Relaxed surfaces of CsTa2FO5 (Pna21)

Miller indices refer to the conventional cell with roughly a = 7.4 Å, b = 10.7 Å, c = 7.4 Å. A slab's termination, or an adsorbate's site, needn't be the most stable one. Unless it was free, the lattice is the bulk crystal's, which may come from another functional.

A (110) slab (8 Cs, 8 F, 40 O and 16 Ta atoms), relaxed in r2SCAN with the first 36 atoms held:
72
Lattice="7.3926 0 0 0 12.9933 0 0 0 31.0269" pbc="T T F"
Ta 1.767 1.308 12.64
Ta 3.71 10.739 12.569
Ta 3.71 4.381 12.664
O 1.848 4.917 12.805
O 4.146 8.947 12.806
F 6.968 8.994 12.781
O 5.545 11.39 12.839
O 3.255 2.519 12.948
O 0.45 2.578 12.991
O 5.592 7.15 14.26
O 1.896 0.552 14.407
O 4.146 4.799 14.423
F 6.968 4.805 14.37
O 0.45 11.077 14.37
O 3.255 11.137 14.409
Cs 1.759 7.701 14.705
Cs 5.456 1.164 14.763
Ta 1.767 11.857 15.431
Ta 5.464 5.769 15.596
Cs 1.759 3.468 16.264
Cs 5.456 9.925 16.322
O 5.592 4.081 16.62
O 6.952 6.489 16.618
O 0.449 12.827 16.604
O 4.146 6.549 16.657
F 3.272 12.821 16.657
O 1.896 10.476 16.767
O 4.146 2.055 18.036
O 6.952 2.113 18.078
O 1.848 6.236 18.188
F 3.272 8.632 18.246
O 0.449 8.679 18.221
O 5.545 12.709 18.222
Ta 0.014 0.252 18.362
Ta 5.464 3.324 18.387
Ta 0.014 6.887 18.458
O 5.393 9.973 8.03
Cs 2.044 6.504 9.843
Ta 5.464 9.913 9.775
Cs 5.483 1.785 10.225
O 0.369 3.94 10.514
O 5.465 8.155 10.462
O 7.013 10.735 10.52
O 4.024 10.799 10.59
F 3.422 3.998 10.679
O 4.139 6.254 12.045
O 6.97 6.331 11.961
O 0.496 12.941 12.009
F 3.214 12.98 11.983
Ta 0.026 4.426 12.19
O 1.828 10.469 12.194
O 5.559 3.868 12.27
Ta 5.496 7.468 12.327
Ta 0.04 11.114 12.365
Ta 3.736 6.512 18.662
Ta 1.799 10.158 18.7
Ta 3.722 0.207 18.837
O 1.862 0.765 18.757
O 5.525 7.157 18.833
F 6.91 4.646 19.044
O 4.192 4.685 19.018
O 0.443 11.372 18.982
O 3.274 11.295 19.066
F 7.119 0.634 20.348
O 0.327 6.827 20.437
O 4.065 0.693 20.512
O 3.316 6.891 20.507
O 1.769 9.471 20.565
Cs 1.786 2.848 20.802
Cs 5.74 11.122 21.184
Ta 1.767 7.714 21.252
O 1.696 7.653 22.997

A (132) slab (20 Cs, 20 F, 100 O and 40 Ta atoms), relaxed in r2SCAN with the first 68 atoms held:
180
Lattice="14.9491 0 0 -3.6109 16.0896 0 0 0 28.4972" pbc="T T F"
O 7.047 11.885 12.263
O 13.147 1.839 12.403
F 5.521 1.913 12.378
O -0.316 11.983 12.432
O 4.323 11.987 12.43
O 11.818 11.953 12.416
Cs 9.434 1.298 12.486
Cs 1.925 1.354 12.509
O 10.761 6.557 12.634
F 8.042 6.616 12.734
O 0.433 6.709 12.687
O 3.198 6.701 12.693
Ta 1.795 8.095 12.651
Ta 9.624 8.087 12.912
O 3.289 9.417 12.918
O 8.093 9.334 13.038
O 10.954 9.386 13.035
Cs 9.502 14.837 13.042
O 0.53 9.478 13.097
Cs 1.993 14.893 13.065
O 7.015 4.102 13.239
O -1.866 14.235 13.223
O -0.48 4.136 13.252
F 11.683 4.058 13.254
O 5.799 14.205 13.339
O 4.236 4.187 13.361
Ta 7.499 10.986 13.831
O 9.404 11.638 13.825
Ta 3.868 10.856 13.943
O 2.041 11.736 13.995
Ta 13.268 2.839 14.058
Ta 11.177 11.126 14.053
Ta 5.629 3.109 14.168
O 5.711 10.297 14.153
Ta 0.286 11.132 14.155
F -1.753 10.407 14.282
O 7.025 1.732 14.687
O 11.796 1.799 14.84
F 1.888 7.849 14.802
O 9.514 7.775 14.827
O -0.338 1.83 14.856
O 4.3 1.833 14.854
Cs 5.8 7.234 14.91
Cs 13.24 7.29 14.933
O 7.128 12.493 15.058
O -0.435 12.637 15.117
O 11.748 12.645 15.111
Ta -1.839 14.031 15.075
F 4.409 12.553 15.158
Ta 5.99 14.023 15.335
O -0.344 15.353 15.342
Cs 1.97 4.74 15.489
Cs 9.479 4.684 15.466
O 4.46 15.27 15.462
O 7.32 15.322 15.459
O -3.103 15.414 15.521
O 13.061 4.082 15.647
O 3.382 10.039 15.663
F 8.05 9.994 15.678
O 10.836 10.073 15.676
O 5.776 4.052 15.763
O 0.602 10.123 15.785
O 9.382 1.485 16.249
Ta 7.477 0.833 16.255
Ta 3.845 0.703 16.367
O 2.018 1.583 16.419
Ta 11.155 0.973 16.477
Ta 9.635 8.775 16.481
O 14.534 0.157 6.512
Cs 8.43 9.779 6.627
O 2.187 6.917 7.658
F -0.286 14.856 7.734
O 9.852 7.759 7.892
Cs 2.405 3.756 7.967
Ta 14.384 0.094 8.227
O 5.294 2.705 8.282
Cs 9.265 3.593 8.373
O 9.079 15.071 8.477
O 13.484 1.745 8.623
O 2.917 14.077 8.602
O 5.791 15.485 8.576
F -2.971 14.586 8.685
O 1.265 0.866 8.817
F 0.303 8.503 8.93
O 7.487 8.601 8.964
Ta -1.029 15.705 9.218
Ta 1.663 7.084 9.328
Ta 8.87 7.509 9.39
Ta 4 15.218 9.378
Ta 7.504 15.356 9.435
Cs 1.305 11.37 9.474
O 3.905 0.737 9.845
O 6.716 0.698 9.78
O 0.411 5.783 9.847
O 7.909 5.875 9.89
O 10.6 6.019 9.891
Ta 5.355 2.243 9.963
O -1.617 11.965 10.011
F 5.445 12.378 9.964
O 3.155 6.092 10.102
Cs 12.51 8.862 10.121
O 11.4 0.841 10.267
Ta 13.129 2.194 10.482
O 6.925 3.348 10.512
O 11.76 3.467 10.459
F 14.131 0.296 10.589
O -0.407 3.381 10.684
O 4.064 3.487 10.658
O -1.221 14.633 10.716
O 1.99 8.423 10.829
Cs 5.413 8.864 10.793
O 7.246 14.197 10.836
O 9.544 8.339 10.977
O 4.379 14.565 11.09
Ta 11.085 5.135 11.362
O 13.036 5.699 11.431
Ta 7.457 4.845 11.486
O 5.659 5.743 11.529
Ta -0.171 5.15 11.624
Ta -1.692 12.843 11.561
O 9.334 4.326 11.691
Ta 3.878 5.182 11.675
Ta 5.661 13.171 11.755
F 1.841 4.458 11.9
Ta 1.99 9.09 16.483
O 5.687 0.214 16.596
F 13.18 0.321 16.648
Ta 0.291 0.889 16.588
O 3.391 7.634 17.019
O 10.987 7.535 17.131
O 8.051 7.687 17.111
F -1.819 13.847 17.145
O 5.678 13.646 17.218
Ta 13.16 3.754 17.448
O 0.727 7.857 17.399
O 7.192 2.406 17.462
F 4.262 2.518 17.495
O 11.706 2.59 17.498
O -0.454 2.505 17.618
Cs 9.977 13.471 17.597
O -0.3 5.206 17.768
Cs 6.083 10.866 17.847
Ta 5.888 3.647 17.965
F 4.421 16.016 18.024
Cs -1.268 11.291 18.122
O -0.071 16.011 18.149
O 10.929 0.04 18.18
O 4.402 5.144 18.157
O 2.201 10.075 18.172
O -3.145 15.985 18.194
O 7.209 5.107 18.322
O 9.552 9.654 18.303
O 12.097 5.055 18.617
Ta 3.837 6.83 18.591
Ta 7.503 6.888 18.676
O 5.743 7.442 18.666
O -1.623 7.547 18.658
Ta 0.183 6.642 18.769
Ta 11.63 6.843 18.762
Ta 6.379 14.545 18.785
F 9.565 6.216 18.899
O 2.047 6.296 19.153
O 7.588 13.292 19.205
Cs 2.358 14.209 19.176
Ta -1.536 15.338 19.178
O 5.726 3.151 19.664
O -1.23 13.656 19.748
Ta 2.248 9.463 19.949
O 3.66 8.256 20.044
Ta 9.566 9.04 20.114
Cs 8.493 1.722 20.182
Cs 2.743 2.97 20.226
O 8.02 7.924 20.236
F 0.537 8.586 20.198
O 5.273 14.751 20.186
O 11.095 7.882 20.28
F -0.336 6.054 20.514
O 2.109 0.3 20.611
O 2.514 10.851 20.948
O 9.578 10.335 21.251

A (001) slab (8 Cs, 8 F, 40 O and 16 Ta atoms), relaxed in r2SCAN with the first 30 atoms held:
72
Lattice="7.3699 0 0 0 10.7009 0 0 0 31.1653" pbc="T T F"
O 2.226 1.215 12.777
O 5.064 1.426 12.777
O 1.379 3.925 12.777
O 5.911 4.135 12.777
Ta 1.795 2.46 14.094
Ta 5.48 2.89 14.094
Cs 3.72 6.725 14.086
Cs 0.035 9.326 14.086
O 7.28 2.081 14.223
O 3.595 3.27 14.223
O 0.021 5.956 14.176
O 3.706 10.096 14.176
O 2.228 1.288 15.583
F 5.016 1.401 15.599
F 1.332 3.949 15.599
O 5.913 4.063 15.583
Ta 7.202 5.435 16.038
Ta 3.517 10.617 16.038
O 1.459 6.566 16.473
O 5.991 6.776 16.473
O 2.306 9.275 16.473
O 5.144 9.486 16.473
Cs 7.335 1.374 17.783
Cs 3.65 3.976 17.783
Ta 1.89 7.811 17.791
Ta 5.575 8.241 17.791
O 3.664 0.605 17.872
O 7.349 4.745 17.872
O 3.774 7.431 17.919
O 0.089 8.62 17.919
F 3.58 0.996 7.365
O 6.297 4.338 7.771
F 1.579 4.079 8.572
Ta 0 5.21 8.84
O 1.381 6.755 8.843
Ta 3.655 10.553 8.839
O 5.165 9.485 8.926
O 2.212 9.473 8.986
O 6.089 6.71 9.199
Cs 3.963 4.303 10.132
Ta 1.796 7.852 10.249
Ta 5.596 8.126 10.311
O 3.663 0.806 10.385
O 3.703 7.549 10.391
O 0.052 8.728 10.507
Cs 0.061 1.278 10.625
O 7.106 4.535 10.559
O 1.359 6.602 11.668
F 2.333 9.4 11.781
O 5.078 9.472 11.753
F 5.975 6.811 11.89
Ta 3.854 0.059 12.429
Ta 0.151 5.248 12.411
F 5.984 6.703 19.134
F 2.269 9.389 19.192
O 5.153 9.401 19.247
O 1.481 6.698 19.3
Ta 0.183 5.369 19.905
Ta 3.772 10.619 19.901
O 5.893 4.05 19.973
O 5.203 1.248 20.267
O 2.266 1.242 20.366
O 1.464 4.164 20.576
Ta 5.537 2.789 21.229
Cs 3.949 6.683 21.317
O 7.03 6.177 21.419
O 3.624 9.743 21.438
Cs 0.261 9.231 21.479
Ta 1.933 2.486 21.732
O 3.833 3.25 21.92
O 7.213 2.52 21.979
O 2.022 1.643 23.253

A (031) slab (16 Cs, 16 F, 80 O and 32 Ta atoms), relaxed in r2SCAN with the first 54 atoms held:
144
Lattice="7.3699 0 0 0 24.6246 0 0 0 30.1954" pbc="T T F"
O 5.144 11.185 12.951
O 5.911 23.498 12.951
O 2.306 11.093 13.14
O 1.379 23.406 13.14
Ta 7.202 2.374 13.197
Ta 3.853 14.687 13.197
F 6.038 5.881 13.427
F 5.016 18.193 13.427
O 1.457 5.817 13.522
O 2.228 18.129 13.522
O 5.913 1.368 14.235
O 5.142 13.681 14.235
F 1.332 1.334 14.344
F 2.353 13.646 14.344
Cs 3.72 7.836 14.4
O 0.089 12.112 14.358
Cs 7.335 20.148 14.4
O 3.595 24.424 14.358
O 7.349 3.727 14.615
Ta 5.575 11.831 14.644
O 3.706 16.039 14.615
Ta 5.48 24.143 14.644
Ta 0.168 5.63 14.955
Ta 1.89 11.644 15.032
Ta 3.517 17.943 14.955
Ta 1.795 23.956 15.032
O 0.021 7.582 15.131
O 3.664 19.894 15.131
Cs 3.65 3.312 15.269
Cs 0.035 15.625 15.269
O 5.991 10.008 15.391
O 3.774 11.595 15.429
O 5.064 22.32 15.391
O 7.28 23.907 15.429
O 1.459 9.917 15.58
O 2.226 22.229 15.58
O 5.911 5.531 16.163
O 5.144 17.843 16.163
O 1.379 5.439 16.353
Ta 7.202 9.033 16.41
O 2.306 17.752 16.353
Ta 3.853 21.345 16.41
F 5.016 0.227 16.639
F 6.038 12.539 16.639
O 2.228 0.162 16.734
O 1.457 12.475 16.734
O 5.913 8.027 17.448
O 5.142 20.339 17.448
Cs 7.335 2.182 17.612
O 3.595 6.457 17.571
F 1.332 7.992 17.557
Cs 3.72 14.494 17.612
O 0.089 18.77 17.571
F 2.353 20.305 17.557
O 3.415 4.159 7.244
O 0.27 16.472 7.244
O 3.49 6.94 8.611
O 0.195 19.253 8.611
Ta 3.547 5.037 8.743
Ta 0.138 17.349 8.743
Cs 0.348 2.082 9.069
Cs 3.337 14.394 9.069
O 5.537 8.934 9.219
O 5.518 21.246 9.219
O 5.16 4.578 9.696
O 5.895 16.89 9.696
O 2.232 4.382 9.897
O 1.452 16.695 9.897
Ta 4.218 8.11 10.001
Ta 6.837 20.423 10.001
F 4.822 11.752 10.237
F 6.233 24.064 10.237
O 1.989 11.805 10.406
O 1.696 24.117 10.406
O 3.394 9.466 11.026
O 0.291 21.779 11.026
F 2.393 6.906 11.131
F 1.292 19.219 11.131
O 0.089 5.426 11.166
O 5.18 7.053 11.231
O 3.596 17.738 11.166
O 5.875 19.365 11.231
Cs 3.923 1.036 11.426
Cs 0.234 9.112 11.431
Cs 7.132 13.349 11.426
Cs 3.451 21.425 11.431
Ta 5.627 5.167 11.469
Ta 3.334 11.394 11.499
Ta 5.428 17.479 11.469
Ta 0.351 23.706 11.499
Ta 1.921 5.001 11.822
Ta 1.764 17.313 11.822
O 0.025 0.989 11.957
O 3.66 13.301 11.957
O 5.979 3.363 12.176
O 3.793 4.878 12.209
O 5.076 15.675 12.176
O 7.262 17.19 12.209
O 1.455 3.276 12.394
O 2.23 15.588 12.394
Ta 5.487 6.195 17.881
O 7.306 10.407 17.943
Ta 5.568 18.507 17.881
O 3.749 22.719 17.943
Ta 0.14 12.235 18.015
Ta 3.545 24.547 18.015
O 3.647 1.939 18.256
O 0.038 14.251 18.256
Ta 1.809 6.115 18.377
Ta 1.876 18.427 18.377
Cs 3.591 9.535 18.517
Cs 0.094 21.847 18.517
O 7.275 5.859 18.601
O 3.78 18.171 18.601
O 4.997 4.308 18.653
O 6.058 16.621 18.653
O 2.271 4.319 19.107
O 1.414 16.631 19.107
O 5.242 0.035 19.437
O 5.813 12.348 19.437
Ta 3.759 3.289 19.477
O 1.406 12.156 19.528
Ta 7.296 15.601 19.477
O 2.279 24.468 19.528
F 5.109 6.905 19.754
F 5.946 19.217 19.754
O 2.105 7.07 19.856
O 1.58 19.383 19.856
O 5.17 2.552 20.775
Cs 7.262 8.412 20.793
O 5.885 14.865 20.775
Cs 3.793 20.725 20.793
F 2.488 2.254 20.907
F 1.197 14.567 20.907
Ta 5.531 0.786 21.063
Ta 5.523 13.099 21.063
Ta 2.007 0.116 21.341
Ta 1.678 12.428 21.341
O 0.046 0.606 21.499
O 3.638 12.918 21.499
O 1.846 10.797 21.916
O 1.839 23.11 21.916
O 3.954 0.266 21.968
O 7.101 12.578 21.968

A (130) slab (16 Cs, 16 F, 80 O and 32 Ta atoms), relaxed in r2SCAN with the first 62 atoms held:
144
Lattice="7.3926 0 0 0 24.5631 0 0 0 29.7805" pbc="T T F"
O 4.146 1.454 12.602
F 6.968 1.508 12.604
O 1.848 3.072 12.731
O 5.545 15.316 12.749
O 3.255 13.726 12.761
O 0.45 13.756 12.826
Cs 5.456 7.201 12.932
Cs 1.759 19.546 12.901
O 5.592 23.737 12.979
Ta 1.767 9.321 13.112
O 1.896 11.295 13.056
Ta 0.014 15.713 13.136
Ta 3.71 3.129 13.282
Ta 0.014 3.504 13.288
Ta 3.71 15.484 13.434
O 5.592 19.902 13.513
Ta 5.464 21.876 13.458
O 1.896 7.46 13.591
Cs 1.759 23.996 13.638
Cs 5.456 11.651 13.668
O 4.146 17.441 13.743
O 5.545 3.562 13.839
O 1.848 15.881 13.82
O 6.952 17.471 13.809
F 3.272 5.126 13.966
O 0.449 5.179 13.968
O 0.449 9.585 14.611
F 3.272 9.553 14.654
Ta 5.464 18.371 14.676
O 6.952 21.997 14.702
O 4.146 22.03 14.766
O 0.45 2.533 15.015
O 3.255 2.566 15.079
Ta 1.767 6.192 15.105
F 6.968 15.01 15.126
O 4.146 14.978 15.169
O 4.146 19.384 15.813
F 6.968 19.437 15.815
O 1.848 21.002 15.942
O 0.45 7.122 16.037
O 3.255 7.092 15.971
O 5.545 8.682 15.96
Cs 5.456 0.567 16.143
Cs 1.759 12.912 16.112
O 5.592 17.103 16.189
Ta 1.767 2.687 16.323
O 1.896 4.661 16.267
Ta 0.014 9.079 16.347
Ta 3.71 21.059 16.493
Ta 0.014 21.434 16.498
Ta 3.71 8.851 16.644
O 5.592 13.268 16.724
Ta 5.464 15.242 16.668
O 1.896 0.826 16.802
Cs 1.759 17.362 16.848
Cs 5.456 5.017 16.879
O 1.848 9.247 17.031
O 4.146 10.807 16.954
O 6.952 10.837 17.02
O 5.545 21.491 17.049
O 0.449 23.109 17.178
F 3.272 23.055 17.177
F 7.221 10.331 8.15
O 0.384 22.826 8.158
O 1.167 17.329 8.565
O 4.933 4.726 9.009
O 3.556 16.03 8.997
O 3.148 20.336 9.084
Cs 1.699 1.052 9.151
F 7.35 3.315 9.22
Ta 1.728 19.096 9.158
O 2.022 9.808 9.497
O 5.43 21.8 9.479
O 0.318 20.131 9.646
O 4.066 7.854 9.79
Ta 7.326 22.294 9.755
Cs 5.395 13.911 9.921
Ta 2.069 16.16 9.942
Cs 2.175 5.451 10.018
Ta 0.2 10.239 10.006
O 5.298 1.797 10.164
Ta 5.647 3.699 10.246
Ta 3.791 9.513 10.241
O 5.636 10.166 10.219
Ta 3.697 21.966 10.259
O 1.846 14.256 10.384
O 1.815 22.308 10.446
O 0.443 11.919 10.635
O 2.332 18.168 10.609
O 4.05 23.872 10.579
O 6.858 24.018 10.556
Cs 5.464 18.366 10.731
F 3.308 11.823 10.778
Ta 5.383 0.362 11.431
O 0.445 16.259 11.416
F 3.342 16.158 11.532
O 4.224 3.967 11.556
O 6.927 4.309 11.588
O 0.511 9.204 11.671
Ta 1.802 12.888 11.848
O 4.071 21.407 11.949
F 6.88 21.595 11.911
O 3.414 9.258 12.052
O 7.111 15.305 17.728
O 0.375 3.156 17.832
F 3.184 2.968 17.869
Ta 5.499 11.676 17.933
O 4.208 15.359 18.109
F 7.039 8.405 18.249
O 3.231 20.254 18.192
O 0.528 20.596 18.224
Ta 1.687 24.201 18.349
O 4.141 8.304 18.364
Cs 1.767 6.197 19.05
F 7.005 12.74 19.003
O 4.139 12.644 19.145
O 3.162 0.545 19.225
O 0.354 0.691 19.201
O 6.028 6.395 19.171
O 5.511 2.255 19.334
O 5.542 10.307 19.397
Ta 0.001 2.597 19.521
Ta 0.095 15.05 19.54
Ta 1.951 20.864 19.535
O 1.94 14.397 19.561
O 1.602 22.766 19.617
Ta 5.765 8.403 19.839
Ta 3.897 14.324 19.775
Cs 5.871 19.112 19.762
Cs 1.699 10.652 19.859
Ta 3.629 2.269 20.025
O 0.369 16.709 19.99
O 4.014 4.432 20.134
O 1.734 2.763 20.301
O 5.718 14.755 20.284
Ta 5.425 5.467 20.622
F 3.654 21.248 20.561
Cs 5.395 23.511 20.63
O 6.845 4.227 20.696
O 7.253 8.533 20.783
O 1.236 19.837 20.771
O 4.863 7.234 21.215
O 4.081 1.737 21.623
F 3.525 14.232 21.631

A (111) slab (12 Cs, 12 F, 60 O and 24 Ta atoms), relaxed in r2SCAN with the first 40 atoms held:
108
Lattice="10.4387 0 0 5.2033 11.9059 0 0 0 30.1511" pbc="T T F"
O 14.43 10.621 12.579
Cs 11.644 5.306 12.881
F 8.461 5.238 12.96
O 4.492 5.412 13.026
O 3.926 0.035 13.239
F 3.963 8.074 13.538
Ta 13.009 9.735 13.53
O 11.771 11.127 13.515
Ta 5.12 3.752 13.591
O 6.527 7.075 13.77
O 1.89 1.644 14.092
Cs 9.042 1.824 14.086
F 5.859 1.804 14.188
O 11.828 8.408 14.403
O 9.17 7.359 14.58
O 6.48 4.48 14.774
Ta 7.713 5.972 14.843
Ta 10.314 11.774 14.769
O 3.881 3.468 15.038
Cs 6.474 10.137 15.182
O 9.767 10.057 15.228
O 13.757 10.193 15.264
O 9.115 4.83 15.612
Ta 2.519 2.222 15.748
Ta 10.407 8.204 15.687
O 11.731 3.816 15.818
O 3.878 0.841 15.903
O 11.717 11.871 16.142
O 11.155 6.555 16.393
Cs 3.872 6.655 16.387
O 7.166 6.667 16.479
O 1.279 1.255 16.863
Ta 10.567 4.781 16.901
F 11.8 9.221 17
Ta 13.169 10.885 16.975
O 9.129 0.427 17.068
O 9.227 8.333 17.27
Cs 6.44 3.018 17.572
F 3.257 2.95 17.651
O 9.727 3.124 17.717
O 9.948 6.584 7.62
F 8.899 11.568 7.627
O 9.19 2.075 8.4
F 13.64 7.525 8.439
Cs 6.377 7.515 8.451
O 1.478 1.482 8.677
F 11.154 4.041 8.943
Ta 2.521 0.056 9.045
Cs 6.869 0.431 9.149
Ta 10.277 5.808 9.137
O 11.53 9.426 9.288
O 6.777 3.844 9.463
O 6.631 10.585 9.559
Cs 3.813 4.387 9.717
Ta 10.253 2.142 9.796
O 14.302 9.721 9.913
Ta 12.774 8.382 10.01
O 8.725 5.971 10.115
O 11.567 6.736 10.103
O 3.486 0.517 10.531
O 9.863 0.452 10.539
O 9.262 3.399 10.888
Ta 7.558 4.448 10.926
O 3.821 7.119 11.001
Ta 5.085 10.502 11.029
O 6.373 6.051 11.108
O 1.422 2.226 11.294
O 5.935 8.867 11.626
O 12.431 8.935 11.842
Cs 9.27 9.064 11.836
O 6.508 3.498 12.22
Ta 5.262 7.094 12.173
F 6.637 11.487 12.213
Ta 2.709 1.314 12.295
O 3.88 2.735 12.384
O 14.399 9.624 17.964
Ta 10.401 1.466 18.245
F 9.196 5.805 18.206
Ta 7.838 7.443 18.188
O 6.553 8.795 18.34
O 11.716 4.705 18.51
Cs 8.993 11.336 18.47
O 12.299 11.077 18.769
F 5.698 11.405 18.947
O 6.886 6.123 19.338
O 6.008 1.265 19.513
O 1.166 2.145 19.524
O 3.915 4.909 19.524
Ta 4.998 9.429 19.519
O 8.919 1.254 19.717
Ta 2.347 3.709 19.762
O 4.607 7.648 19.93
O 8.697 8.022 19.957
Ta 7.708 0.018 20.299
Ta 5.335 5.772 20.392
O 14.094 10.448 20.645
O 3.696 2.344 20.737
O 6.15 3.819 20.8
Cs 9.208 4.389 20.807
O 6.429 9.644 20.94
Ta 5.5 2.106 21.02
O 12.129 4.436 21.237
Ta 8.157 9.088 21.375
O 9.237 10.478 21.371
O 6.763 0.802 21.854
O 5.18 6.103 22.122
Cs 12.824 7.245 22.067
F 8.394 8.122 22.992

A (140) slab (20 Cs, 20 F, 100 O and 40 Ta atoms), relaxed in r2SCAN with the first 80 atoms held:
180
Lattice="7.3926 0 0 0 31.3617 0 0 0 30.3813" pbc="T T F"
Ta 0.014 22.737 12.379
Cs 5.456 18.643 12.493
Cs 1.759 26.574 12.538
Ta 3.71 22.48 12.652
O 4.146 1.681 12.903
F 6.968 1.734 12.91
O 0.45 9.435 12.898
O 3.255 9.461 12.966
O 5.592 30.736 13.044
O 1.848 22.835 13.077
O 1.848 3.277 13.197
O 0.449 16.491 13.219
O 4.146 24.395 13.16
O 6.952 24.418 13.229
O 5.592 26.866 13.183
F 3.272 16.454 13.259
Ta 5.464 28.835 13.33
Ta 1.767 13.065 13.363
Cs 1.759 30.926 13.726
Ta 3.71 3.277 13.751
Ta 0.014 3.65 13.795
Cs 5.456 7.364 13.819
Ta 1.767 9.454 14.216
Ta 5.464 25.224 14.183
O 5.545 3.65 14.349
O 3.255 13.872 14.317
O 4.146 21.799 14.326
F 6.968 21.835 14.287
O 1.896 11.423 14.362
O 0.45 13.895 14.386
O 1.896 7.553 14.502
O 5.545 15.455 14.469
O 0.449 5.247 14.643
F 3.272 5.194 14.636
O 6.952 28.828 14.58
O 4.146 28.855 14.647
Ta 0.014 15.81 14.894
Cs 5.456 11.715 15.008
Cs 1.759 19.647 15.053
Ta 3.71 15.552 15.167
O 0.45 2.507 15.413
O 4.146 26.115 15.418
F 6.968 26.168 15.425
O 3.255 2.533 15.481
O 1.848 15.907 15.592
O 5.592 23.808 15.559
O 0.449 9.563 15.734
O 4.146 17.467 15.675
O 6.952 17.49 15.743
O 5.592 19.939 15.698
O 1.848 27.711 15.712
F 3.272 9.527 15.774
Ta 5.464 21.907 15.845
Ta 1.767 6.137 15.877
Cs 1.759 23.998 16.241
Cs 5.456 0.436 16.334
Ta 3.71 27.712 16.266
Ta 0.014 28.084 16.31
Ta 1.767 2.527 16.73
Ta 5.464 18.297 16.698
O 3.255 6.944 16.832
O 4.146 14.871 16.841
F 6.968 14.907 16.802
O 1.896 4.495 16.877
O 0.45 6.967 16.9
O 5.545 28.085 16.864
O 1.896 0.626 17.016
O 5.545 8.527 16.983
O 6.952 21.901 17.095
O 4.146 21.927 17.162
F 3.272 29.628 17.15
O 0.449 29.681 17.157
Ta 0.014 8.882 17.409
Cs 5.456 4.787 17.522
Cs 1.759 12.719 17.568
Ta 3.71 8.624 17.681
O 4.146 19.187 17.933
F 6.968 19.241 17.94
O 0.45 26.941 17.928
O 3.255 26.967 17.995
O 0.19 30.702 8.16
Cs 1.925 1.719 9.394
O 5.537 29.126 9.457
O 4.878 5.279 9.674
O 3.457 27.239 9.71
Ta 7.304 29.925 9.694
F 7.335 3.889 9.757
Cs 5.299 24.967 9.864
O 1.783 29.425 10.053
F 7.235 8.93 10.204
Ta 3.708 28.926 10.171
O 3.884 8.612 10.43
O 5.196 2.303 10.5
O 2.502 17.867 10.481
Cs 2.134 5.959 10.6
O 1.88 10.586 10.579
O 0.157 16.37 10.604
O 4.047 31.119 10.699
O 6.965 0.083 10.753
Ta 5.624 4.137 10.79
F 3.339 22.99 10.786
O 0.274 23.537 10.836
Ta 3.671 10.129 11.235
O 5.562 10.778 11.208
Ta 0.111 10.456 11.333
Ta 1.907 19.589 11.286
O 0.502 20.764 11.386
Cs 5.528 14.346 11.536
Ta 5.299 0.694 11.612
Ta 1.562 16.506 11.648
F 6.93 28.772 11.799
O 1.908 14.575 11.999
O 3.284 20.524 12.047
O 3.99 28.693 11.992
O 5.529 22.215 12.101
O 4.214 4.319 12.16
O 6.911 4.621 12.209
O 0.386 12.131 12.187
F 3.329 12.171 12.193
O 1.367 18.477 12.606
O 1.849 9.053 18.048
O 5.558 16.824 18.074
O 0.26 2.658 18.177
O 6.965 10.546 18.313
Ta 5.457 14.942 18.321
O 1.83 20.656 18.316
F 3.087 2.678 18.446
O 4.199 10.503 18.361
O 5.507 12.954 18.407
Ta 1.736 30.655 18.383
Cs 1.813 17.234 18.595
Cs 5.322 24.803 18.654
Ta 3.735 20.829 18.783
Ta 0 21.138 18.773
Ta 1.869 27.149 19.216
O 0.329 0.142 19.32
F 6.974 7.867 19.296
O 5.575 21.105 19.347
O 3.112 0.097 19.439
O 3.987 7.997 19.371
Ta 5.554 11.253 19.405
O 7.159 14.916 19.35
O 0.39 22.922 19.403
O 1.607 28.975 19.485
F 3.219 22.655 19.558
Ta 7.358 1.993 19.841
Cs 1.831 5.627 19.759
O 4.212 14.968 19.799
O 5.49 1.624 20.03
O 4.84 5.842 20.017
O 1.433 25.575 20.254
Cs 5.256 29.534 20.401
F 7.091 12.227 20.488
O 6.907 3.864 20.637
O 3.355 20.142 20.627
O 0.432 20.331 20.623
F 3.334 27.293 20.572
Ta 3.567 1.642 20.664
O 5.688 9.705 20.689
O 1.61 2.082 20.787
O 4.235 12.107 20.766
Ta 5.156 7.846 20.922
Ta 0.864 23.892 20.939
Cs 1.772 10.028 21.042
O 1.992 13.788 21.102
Ta 0.177 14.51 21.119
Ta 5.48 4.79 21.34
Ta 3.96 13.813 21.347
O 4.095 3.53 21.483
O 0.495 16.129 21.729
Ta 1.911 20.754 21.681
O 6.717 24.238 21.658
O 5.816 14.17 21.856
O 3.806 8.032 22.013
O 3.807 0.656 22.061
O 6.071 6.448 22.12
O 1.783 22.646 22.078
Cs 6.279 18.482 22.448
O 1.724 19.749 23.104
F 3.562 14.003 23.188
